Relaxed surfaces of Li2CdSiSe4 (I-42m)

Miller indices refer to the conventional cell with roughly a = 5.8 Å, c = 10.9 Å. A slab's termination, or an adsorbate's site, needn't be the most stable one. Unless it was free, the lattice is the bulk crystal's, which may come from another functional.

A (001) slab (3 Cd, 6 Li, 12 Se and 3 Si atoms), relaxed in r2SCAN+rVV10:
24
Lattice="5.6626 0 0 0 5.6626 0 0 0 31.1933" pbc="T T F"
Li 0 2.831 7.573
Se 4.261 1.085 8.337
Se 1.402 4.577 8.337
Si 0 0 9.773
Cd 2.831 2.831 9.797
Se 1.223 1.277 11.218
Se 4.44 4.386 11.218
Li 2.831 0 12.659
Li 0 2.831 12.724
Se 4.077 1.573 14.167
Se 1.586 4.09 14.167
Cd 0 0 15.597
Si 2.831 2.831 15.597
Se 1.586 1.573 17.027
Se 4.077 4.09 17.027
Li 2.831 0 18.534
Li 0 2.831 18.469
Se 4.44 1.277 19.976
Se 1.223 4.386 19.976
Si 0 0 21.42
Cd 2.831 2.831 21.397
Se 1.402 1.085 22.856
Se 4.261 4.577 22.856
Li 0 2.831 23.621

A (103) slab (4 Cd, 8 Li, 16 Se and 4 Si atoms), relaxed in r2SCAN+rVV10 with the first 12 atoms held:
32
Lattice="5.6626 0 0 -2.8313 10.1762 0 0 0 27.9398" pbc="T T F"
Li 2.831 4.63 11.868
Se 1.578 6.715 12.162
Si 2.831 8.536 12.648
Se 4.41 0.181 13.133
Li 0 2.267 13.427
Se 4.084 4.08 13.901
Cd 0 6.173 14.207
Se -1.578 8.266 14.513
Li 0 10.08 14.986
Se 1.578 1.989 15.281
Si 2.831 3.81 15.766
Se 1.578 5.631 16.251
Se 0.886 2.975 7.488
Li 3.196 3.402 8.027
Li 0.862 0.587 8.535
Se 4.154 1.21 9.063
Si -0.136 3.059 9.475
Se 4.257 4.902 9.751
Li -0.124 6.909 10.376
Se -1.69 8.836 10.676
Cd 2.739 0.71 11.2
Se 1.16 2.839 11.357
Li 2.821 7.728 16.565
Se 1.31 9.589 17.12
Cd 0.015 1.61 17.379
Se 3.914 3.522 17.749
Li -0.138 5.396 18.06
Se -1.409 7.514 18.541
Si -0.016 9.26 18.931
Se 1.676 1.054 19.425
Cd 3.007 9.308 20.222
Se 0.76 8.658 20.987

A (105) slab (5 Cd, 10 Li, 20 Se and 5 Si atoms), relaxed in r2SCAN+rVV10 with the first 17 atoms held:
40
Lattice="5.6626 0 0 -2.8313 15.2254 0 0 0 26.1707" pbc="T T F"
Se 1.578 10.34 11.032
Li 0 5.727 11.359
Se 1.253 1.416 11.566
Si 2.831 12.023 11.88
Se 4.084 7.405 12.194
Li 2.831 3.094 12.401
Se 1.578 13.707 12.728
Cd 0 9.391 12.922
Se 1.578 5.075 13.116
Li 0 0.462 13.443
Se -1.578 11.377 13.65
Si 2.831 6.758 13.964
Se 4.084 2.14 14.278
Li 0 13.055 14.485
Se 1.578 8.442 14.812
Cd 0 4.126 15.006
Se -1.253 15.036 15.201
Se 0.96 2.696 7.865
Cd 0.522 5.086 8.522
Se 4.321 0.281 8.911
Se 0.397 7.416 9.27
Li 2.773 2.175 9.393
Li -0.333 10.591 9.532
Si -0.131 1.964 9.772
Se -1.714 12.627 10.001
Li 2.555 8.014 10.298
Se 4.323 3.766 10.484
Cd -0.05 14.499 10.803
Li 2.94 10.293 15.668
Se 3.972 6.044 15.797
Si 2.811 1.53 16.083
Li -0.157 7.862 16.422
Se 1.265 12.055 16.42
Se 1.708 3.338 16.904
Cd 2.768 14.208 17.133
Se -1.313 9.664 17.721
Si -0.455 11.654 17.775
Se 3.868 0.775 17.961
Li -0.074 2.424 18.207
Se -1.319 13.168 19.056

A (112) slab (4 Cd, 8 Li, 16 Se and 4 Si atoms), relaxed in r2SCAN+rVV10 with the first 12 atoms held:
32
Lattice="6.8878 0 0 0 8.0081 0 0 0 27.2324" pbc="T T F"
Cd 2.233 0 11.266
Li 5.676 2.002 11.266
Si 2.233 4.004 11.266
Li 5.676 6.006 11.266
Se 2.348 4.004 13.526
Se 5.647 1.772 13.706
Se 5.647 6.236 13.706
Se 2.08 0 13.901
Si 6.793 0 14.524
Li 3.349 2.002 14.524
Cd 6.793 4.004 14.524
Li 3.349 6.006 14.524
Se 3.645 1.786 6.879
Se 3.645 6.222 6.879
Se 6.805 0 7.097
Si 4.722 0 7.875
Li 1.4 1.711 7.94
Li 1.4 6.297 7.94
Cd 4.147 4.004 8.078
Se 4.666 0 10.182
Se 1.098 2.245 10.372
Se 1.098 5.763 10.372
Se 4.418 4.004 10.671
Se 0.007 0 16.824
Se 3.146 2.264 17.024
Se 3.146 5.744 17.024
Se 6.502 4.004 17.124
Cd 4.325 0 17.239
Li 0.861 2.108 17.989
Si 4.381 4.004 18.026
Li 0.861 5.901 17.989
Se 4.455 4.004 20.149

A (001) slab (4 Cd, 8 Li, 16 Se and 4 Si atoms), relaxed in r2SCAN+rVV10 with the first 10 atoms held:
32
Lattice="5.6626 0 0 0 5.6626 0 0 0 36.7978" pbc="T T F"
Cd 0 0 15.597
Si 2.831 2.831 15.597
Se 1.578 1.578 17.004
Se 4.084 4.084 17.004
Li 2.831 0 18.399
Li 0 2.831 18.399
Se 4.41 1.253 19.793
Se 1.253 4.41 19.793
Si 0 0 21.201
Cd 2.831 2.831 21.201
Li 0 2.831 7.573
Se 4.261 1.085 8.337
Se 1.402 4.577 8.337
Si 0 0 9.773
Cd 2.831 2.831 9.797
Se 1.223 1.277 11.218
Se 4.44 4.386 11.218
Li 2.831 0 12.659
Li 0 2.831 12.724
Se 4.077 1.573 14.167
Se 1.586 4.09 14.167
Se 1.245 1.259 22.631
Se 4.417 4.404 22.631
Li 2.831 0 24.074
Li 0 2.831 24.138
Se 4.054 1.555 25.58
Se 1.609 4.108 25.58
Cd 0 0 27.001
Si 2.831 2.831 27.025
Se 1.43 1.746 28.46
Se 4.233 3.917 28.46
Li 2.831 0 29.225
